Relaxed structures: Y3Hf on amorphous ZrO2

The learned potential PET-MAD made the oxide and the electrode by melting and quenching. DFT then relaxed the atoms toward forces of 0.1 eV/Å.

A periodic stack of oxide and electrode (Hf10O84Y30Zr42), relaxed in r2SCAN:
166
Lattice="10.5 0 0 0 10.5 0 0 0 25.4113" pbc="T T T"
Zr 3.616 10.355 0.048
Zr 6.257 8.427 0.078
Zr 7.825 1.715 0.326
Zr 3.522 3.126 0.318
O 7.263 3.811 0.874
O 5.431 6.762 0.952
O 6.988 10.072 1.11
O 4.498 1.467 1.2
O 9.64 2.588 1.223
O 1.666 3.027 1.173
O 2.01 0.017 1.321
Zr 10.499 6.826 1.318
O 4.511 9.078 1.394
O 4.345 4.535 1.467
O 2.008 7.32 1.453
O 10.149 0.072 2.054
Zr 3.834 7.173 2.247
O 7.506 1.624 2.435
O 9.48 5.318 2.404
O 8.591 7.843 2.377
Zr 0.766 1.906 2.679
Zr 8.369 9.78 2.722
Zr 8.433 3.582 2.773
Zr 1.376 9.188 2.789
Zr 5.513 0.796 2.934
O 2.623 2.772 3.547
Zr 4.022 4.272 3.478
O 2.559 5.664 3.56
O 0.303 7.548 3.566
O 5.092 6.228 3.706
O 5.428 2.552 3.943
O 9.993 2.834 3.857
O 2.999 8.294 3.858
O 6.669 9.919 3.893
Zr 8.889 6.449 4.027
O 1.216 0.38 4.152
O 7.626 4.755 4.211
O 4.071 0.268 4.299
O 9.192 9.874 4.647
Zr 1.658 6.724 5.015
O 7.549 7.541 5.152
O 10.338 5.637 5.268
Zr 3.348 2.011 5.356
O 4.352 4.069 5.489
Zr 5.676 6.753 5.539
Zr 3.506 9.259 5.675
Zr 6.294 3.21 5.94
Zr 7.462 9.586 5.904
Zr 0.242 10.398 5.955
O 3.594 6.947 6.137
O 1.434 8.611 6.105
O 6.996 1.126 6.251
O 5.468 8.87 6.356
O 1.985 3.285 6.454
Zr 10.464 3.968 6.505
O 2.665 0.497 6.633
O 10.441 1.741 6.743
O 8.357 3.615 6.845
O 6.15 5.283 6.767
O 9.088 9.851 7.178
Y 3.408 4.878 7.331
Y 5.123 0.597 7.646
Y 8.498 1.588 7.918
Y 1.706 1.86 8.31
Y 1.944 8.132 8.343
Y 7.659 5.092 8.464
Y 5.609 8.176 8.904
Y 8.975 8.849 9.178
Y 5.152 2.9 9.713
Hf 0.635 5.192 9.722
Hf 6.809 0.473 10.662
Y 3.736 5.811 10.71
Hf 0.687 -0.001 10.873
Y 3.711 10.076 11.074
Y 9.431 2.646 11.229
Hf 1.406 7.691 11.337
Y 2.284 2.677 11.523
Y 6.599 4.483 11.993
Y 8.996 6.715 12.149
Hf 6.278 8.632 12.144
Hf 8.937 9.972 12.722
Hf 1.36 5.343 12.792
Hf 0.709 1.066 13.693
Y 4.007 7.152 13.795
Y 6.877 1.346 13.956
Y 3.877 3.418 14.17
Y 0.746 8.255 14.349
Y 9.632 4.02 14.529
Hf 7.225 8.559 14.725
Y 3.695 10.381 14.661
Y 6.392 5.412 15.171
Hf 9.412 10.258 15.845
Y 1.628 2.352 16.732
Y 2.842 5.817 16.674
Y 8.999 7.001 16.844
Y 5.358 1.613 17.252
Y 8.7 2.479 17.391
Y 5.477 8.526 17.544
Y 1.626 9.128 17.722
O 1.769 6.871 18.35
O 6.792 2.912 18.587
Y 6.607 5.105 18.586
Zr 8.34 9.783 18.628
O 7.477 7.715 18.723
O 9.555 6.015 18.791
Zr 0.671 4.797 18.939
O 3.684 8.704 18.945
O 6.27 10.424 18.856
O 1.885 2.798 19.089
O 8.682 1.223 19.34
O 4.436 1.75 19.404
Zr 0.242 1.761 19.648
O 1.597 10.435 19.558
Zr 3.662 3.676 19.895
O 4.955 5.596 19.872
Zr 3.229 6.839 19.922
O 9.794 8.839 20
Zr 6.708 1.605 20.208
Zr 3.721 10.413 20.162
O 10.028 3.627 20.305
Zr 8.679 7.038 20.319
O 1.949 5.147 20.536
O 7.617 5.213 20.616
O 5.538 3.472 21.276
O 1.985 7.905 21.439
O 4.496 8.626 21.371
Zr 0.738 9.449 21.359
O 7.647 10.365 21.434
O 5.244 0.692 21.617
O 0.015 1.06 21.747
O 7.895 2.377 21.718
O 7.118 7.528 21.67
O 2.511 0.143 21.867
O 3.084 3.154 21.896
Zr 5.93 5.744 21.924
O 3.807 6.038 21.967
Zr 8.927 4.07 22.112
O 9.6 6.301 22.13
Zr 6.163 9.315 22.312
Zr 2.065 5.023 22.646
Zr 1.833 1.812 22.831
O 0.386 3.73 22.775
Zr 8.776 0.756 22.933
O 9.944 9.292 22.92
Zr 5.254 2.358 22.966
Zr 3.418 7.846 23.178
O 7.256 4.932 23.264
O 5.357 6.919 23.683
Zr 8.88 7.478 23.676
O 2.186 6.524 23.904
O 7.478 9.011 23.854
O 6.704 1.369 23.999
O 8.959 2.742 24.019
O 3.663 1.52 24.093
O 4.889 9.359 24.116
O 2.231 3.722 24.26
O 4.976 3.899 24.308
O 2.229 9.293 24.366
O 0.895 1.332 24.478
O 9.05 0.322 24.951
Zr 0.2 3.472 25.035
O 10.351 5.383 25.223
O 7.667 6.817 25.18
O 10.067 8.061 25.166
Zr 6.288 5.23 25.256
Zr 0.393 9.925 25.356

A periodic stack of oxide and electrode (Hf10O84Y30Zr42), relaxed in r2SCAN:
166
Lattice="10.5 0 0 0 10.5 0 0 0 25.1544" pbc="T T T"
O 8.916 4.369 0.023
O 0.778 0.548 0.132
O 4.147 2.882 0.12
Zr 6.941 5.826 0.078
Zr 8.666 9.041 0.054
Zr 1.955 5.393 0.172
Zr 4.095 8.187 0.162
Zr 8.052 2.369 0.306
Zr 2.215 2.001 0.484
O 6.292 1.428 0.81
O 5.268 6.563 0.859
O 8.73 0.436 0.998
O 6.661 3.978 1.089
O 2.79 6.904 1.409
O 7.126 8.754 1.428
O 2.061 3.856 1.47
O 0.391 5.965 1.506
O 8.242 6.391 1.603
O 4.014 0.927 1.7
Zr 5.093 2.98 1.919
O 9.748 8.71 1.909
Zr 10.42 0.289 2.145
O 8.992 2.708 2.136
Zr 5.938 10.254 2.069
Zr 9.342 4.774 2.199
O 4.43 8.841 2.307
O 1.532 1.563 2.446
O 1.538 9.452 2.496
O 4.269 4.654 2.75
Zr 0.995 7.496 2.716
Zr 4.392 6.668 2.933
Zr 8.005 7.861 3.109
Zr 2.961 0.124 3.309
O 6.328 1.937 3.31
O 6.415 6.619 3.441
Zr 2.265 3.917 3.537
O 0.264 4.101 3.625
O 2.273 6.046 3.727
O 7.106 9.691 3.743
O 3.683 2.418 3.776
O 9.648 0.819 3.975
O 8.209 4.449 4.049
O 9.83 6.986 3.958
Zr 8.262 2.298 4.094
O 4.629 10.489 4.642
O 1.891 0.527 5.056
O 4.618 6.329 5.091
Zr 5.074 1.963 5.166
Zr 6.604 5.678 5.33
O 7.684 7.74 5.388
Y 10.151 4.709 5.639
O 5.977 3.764 5.743
O 2.135 4.221 5.657
O 6.965 1.279 5.759
Zr 2.715 6.374 5.784
Zr 6.832 9.655 5.821
O 9.271 2.628 5.918
Zr 9.744 8.123 5.94
Zr 0.078 0.671 6.049
O 0.673 6.657 6.319
Zr 3.135 9.878 6.341
O 8.798 9.965 6.484
O 8.209 5.201 6.707
O 4.102 1.6 6.916
O 5.171 9.491 7.03
O 3.001 7.908 7.075
Y 7.507 3.01 7.267
Y 2.746 3.235 7.552
Y 1.169 7.457 8.4
Y 4.728 7.76 8.493
Y 8.23 6.394 8.599
Y 5.14 0.559 8.78
Y 8.798 9.94 8.832
Y 1.575 0.296 9.141
Y 10.037 2.787 9.533
Y 5.555 4.724 10.009
Y 1.899 4.891 10.478
Hf 7.245 1.877 10.792
Hf 6.376 8.709 10.982
Hf 3.481 9.444 11.175
Y 3.793 2.361 11.44
Y 0.453 8.046 11.692
Y 8.806 4.978 11.857
Y 0.876 1.127 12.101
Hf 8.637 10.217 12.106
Y 3.999 6.597 12.564
Y 5.79 0.362 13.558
Y 5.852 4.091 13.668
Y 7.61 7.715 13.736
Hf 8.576 2.292 13.754
Y 1.198 4.019 13.764
Hf 10.278 10.306 14.541
Y 3.277 8.861 14.684
Y 0.551 7.097 14.826
Hf 2.322 1.242 14.85
Hf 8.645 4.943 15.08
Y 7.784 10.063 16.384
Hf 6.914 3.052 16.505
Y 6.016 6.428 16.451
Y 3.404 3.711 16.578
Y 10.292 2.396 16.802
Hf 1.028 9.767 17.142
Y 4.249 0.357 17.23
O 8.284 2.072 17.802
O 4.924 2.558 17.823
Y 3.09 7.03 17.937
Y 9.715 6.869 17.953
O 3.033 4.689 18.614
O 5.403 6.476 18.6
O 7.288 9.97 18.569
Zr 6.51 1.459 18.845
O 0.247 2.977 19.019
Zr 5.216 4.381 19.111
O 1.207 6.697 19.061
O 7.977 7.667 19.221
O 0.567 10.484 19.184
Zr 5.824 8.485 19.312
O 4.89 10.476 19.5
Zr 8.59 3.386 19.568
O 9.509 5.321 19.635
Zr 1.226 4.749 19.685
Zr 9.056 9.661 19.65
O 3.65 7.885 20.057
Zr 1.6 8.771 20.064
O 9.042 1.295 20.271
O 5.477 2.535 20.381
O 6.933 4.743 20.352
Zr 0.808 1.533 20.582
O 2.619 2.626 20.662
Zr 7.951 6.387 20.782
O 10.123 8.26 20.864
Zr 4.097 1.116 21.058
O 2.302 0.068 21.157
O 6.153 7.492 21.243
O 4.485 4.939 21.327
O 7.667 9.779 21.334
O 1.972 5.639 21.39
O 0.57 3.522 21.661
O 8.314 3.212 21.779
Zr 3.828 6.823 21.853
Zr 6.154 3.703 22.149
O 0.005 0.566 22.248
O 2.014 8.155 22.177
Zr 8.494 1.103 22.349
O 9.197 5.885 22.262
O 5.203 0.113 22.435
Zr 2.66 3.921 22.456
Zr 0.269 7.226 22.606
O 4.342 2.656 22.662
Zr 6.433 8.963 22.872
Zr 9.84 4.082 23.269
O 4.697 7.862 23.347
O 6.611 5.144 23.37
O 6.767 2.204 23.526
Zr 1.479 10.06 23.57
O 3.212 5.567 23.692
O 7.8 10.267 23.814
O 9.373 2.184 23.927
O 10.256 8.673 23.877
O 2.963 0.871 23.981
O 0.493 5.738 23.96
O 1.532 3.421 24.151
O 7.498 7.67 24.151
Zr 5.031 1.244 24.264
O 2.328 8.711 24.728
O 5.311 9.794 24.999

A periodic stack of oxide and electrode (Hf10O84Y30Zr42), relaxed in r2SCAN:
166
Lattice="10.5 0 0 0 10.5 0 0 0 25.3017" pbc="T T T"
O 4.734 2.428 0.034
Zr 7.214 5.63 0.406
Zr 3.797 7.269 0.426
Zr 9.06 8.902 0.385
O 2.802 0.349 0.53
O 5.061 8.934 0.52
Zr 10.119 3.898 0.641
O 8.718 2.231 0.698
O 1.378 2.635 0.861
O 2.043 8.136 1.018
Zr 6.672 2.215 1.1
O 1.012 5.206 1.084
O 0.211 10.335 1.127
O 5.39 6.253 1.234
O 7.555 7.651 1.26
O 6.513 4.143 1.725
O 5.515 0.698 1.754
O 9.987 7.798 1.842
O 8.109 10.115 1.803
O 3.503 3.826 1.936
O 8.698 5.302 2.019
Zr 2.105 9.83 2.168
Zr 6.226 9.305 2.259
Zr 9.596 1.098 2.4
Zr 1.121 6.641 2.414
O 3.336 6.677 2.534
O 10.126 3.15 2.712
Zr 4.81 5.07 2.821
Zr 1.895 3.081 3.041
O 7.711 1.952 3.075
O 1.322 1.02 3.2
Zr 8.465 7.122 3.219
O 3.967 9.482 3.191
Zr 8.069 3.942 3.531
O 6.431 7.842 3.676
O 1.551 8.453 3.737
O 1.798 4.934 3.753
O 5.997 3.882 4.04
O 10.314 6.508 4.011
O 6.392 10.327 4.231
O 9.55 0.371 4.264
O 3.571 2.535 4.364
Zr 3.419 7.704 4.36
O 7.806 5.674 4.553
Zr 4.471 0.683 4.709
O 4.433 5.835 4.771
Zr 7.947 1.259 5.252
O 8.572 7.978 5.32
Zr 0.834 0.84 5.369
O 0.906 2.928 5.354
O 8.56 3.228 5.381
O 2.725 0.027 5.5
Zr 4.935 3.644 5.745
Zr 0.133 7.742 5.668
Zr 6.523 8.816 5.683
O 5.99 1.872 5.791
Zr 1.468 4.882 5.806
O 2.128 6.933 5.882
O 4.458 8.382 5.94
O 0.403 9.579 6.35
O 10.206 5.741 6.611
Zr 7.98 5.987 6.568
O 3.268 4.442 6.712
O 7.585 10.233 6.761
O 6.216 4.804 6.946
Y 4.425 6.402 7.112
O 6.576 7.34 7.2
Y 9.799 3.122 7.279
Y 3.331 9.872 7.486
Hf 5.999 0.944 7.697
Y 9.538 10.22 7.936
Y 2.747 3.24 8.528
Y 0.327 6.167 8.925
Y 6.565 3.958 9.057
Y 6.63 8.421 9.169
Y 0.664 1.263 10.485
Y 4.562 1.367 10.545
Y 7.928 1.02 10.863
Y 4.198 6.125 10.857
Hf 9.492 8.559 10.862
Y 2.306 8.926 10.882
Y 9.269 4.203 11.318
Hf 7.231 6.596 12.077
Y 2.565 3.403 12.171
Y 5.697 9.211 12.213
Hf 6.251 3.638 12.473
Y 0.947 6.443 12.815
Y 1.077 0.037 13.714
Hf 4.992 5.7 13.943
Y 4.202 1.223 14.042
Y 9.169 8.369 14.172
Y 10.397 3.181 14.34
Hf 3.364 8.213 14.289
Y 7.64 1.038 14.397
Hf 7.995 5.26 14.416
Hf 6.334 8.108 14.896
Hf 2.615 4.452 15.185
Y 5.683 3.368 16.188
Y 0.418 6.216 16.518
Hf 2.424 1.966 16.721
Y 4.231 6.601 16.874
Y 4.994 10.248 17.032
Y 1.832 9.224 17.347
Y 8.778 9.902 17.302
Y 9.116 3.17 17.534
Y 7.622 6.676 17.506
O 3.81 8.576 18.212
O 7.521 4.627 18.526
O 2.52 2.646 18.633
O 10.411 4.702 18.646
O 1.499 7.084 18.667
O 0.129 9.74 18.652
Zr 1.931 4.561 18.833
O 3.754 5.536 18.917
O 5.854 7.02 19.076
O 5.54 0.239 19.428
O 8.064 10.494 19.435
Zr 3.767 1.337 19.606
Zr 5.686 4.914 19.584
Zr 10.296 7.797 19.572
O 8.769 2.6 19.684
O 5.301 2.891 19.84
Zr 3.701 7.388 19.839
Zr 6.597 8.894 19.756
Zr 10.003 0.665 20.096
Zr 8.917 4.836 20.194
Zr 7.042 1.635 20.29
O 2.878 10.348 20.598
O 0.841 1.883 20.896
O 2.1 4.544 21.044
O 7.118 5.056 21.129
O 4.902 8.487 21.136
O 10.288 9.305 21.077
O 9.777 6.581 21.16
O 4.688 5.765 21.355
O 2.38 7.474 21.467
O 7.445 8.507 21.6
O 8.597 0.79 21.875
O 9.671 4.157 22.037
O 6.83 2.534 22.188
Zr 1.034 3.273 22.244
Zr 3.011 9.313 22.26
Zr 9.031 9.347 22.63
Zr 3.131 5.807 22.672
Zr 6.073 4.377 22.787
Zr 5.961 8.185 23.05
Zr 10.029 6.015 23.104
O 4.159 4.035 23.193
O 4.743 10.033 23.234
O 1.257 5.164 23.426
O 1.6 10.068 23.409
O 3.892 7.627 23.595
Zr 8.228 1.932 23.674
O 2.237 2.303 23.68
O 6.399 6.258 23.812
O 9.924 7.926 23.885
O 10.238 2.643 24.041
O 7.489 8.89 24.129
O 9.457 0.129 24.245
O 7.086 3.73 24.491
Zr 0.966 0.924 24.684
O 6.76 1.003 24.689
O 9.107 5.336 24.758
O 3.276 5.55 24.889
Zr 4.719 0.377 25.06
Zr 3.128 3.541 25.118
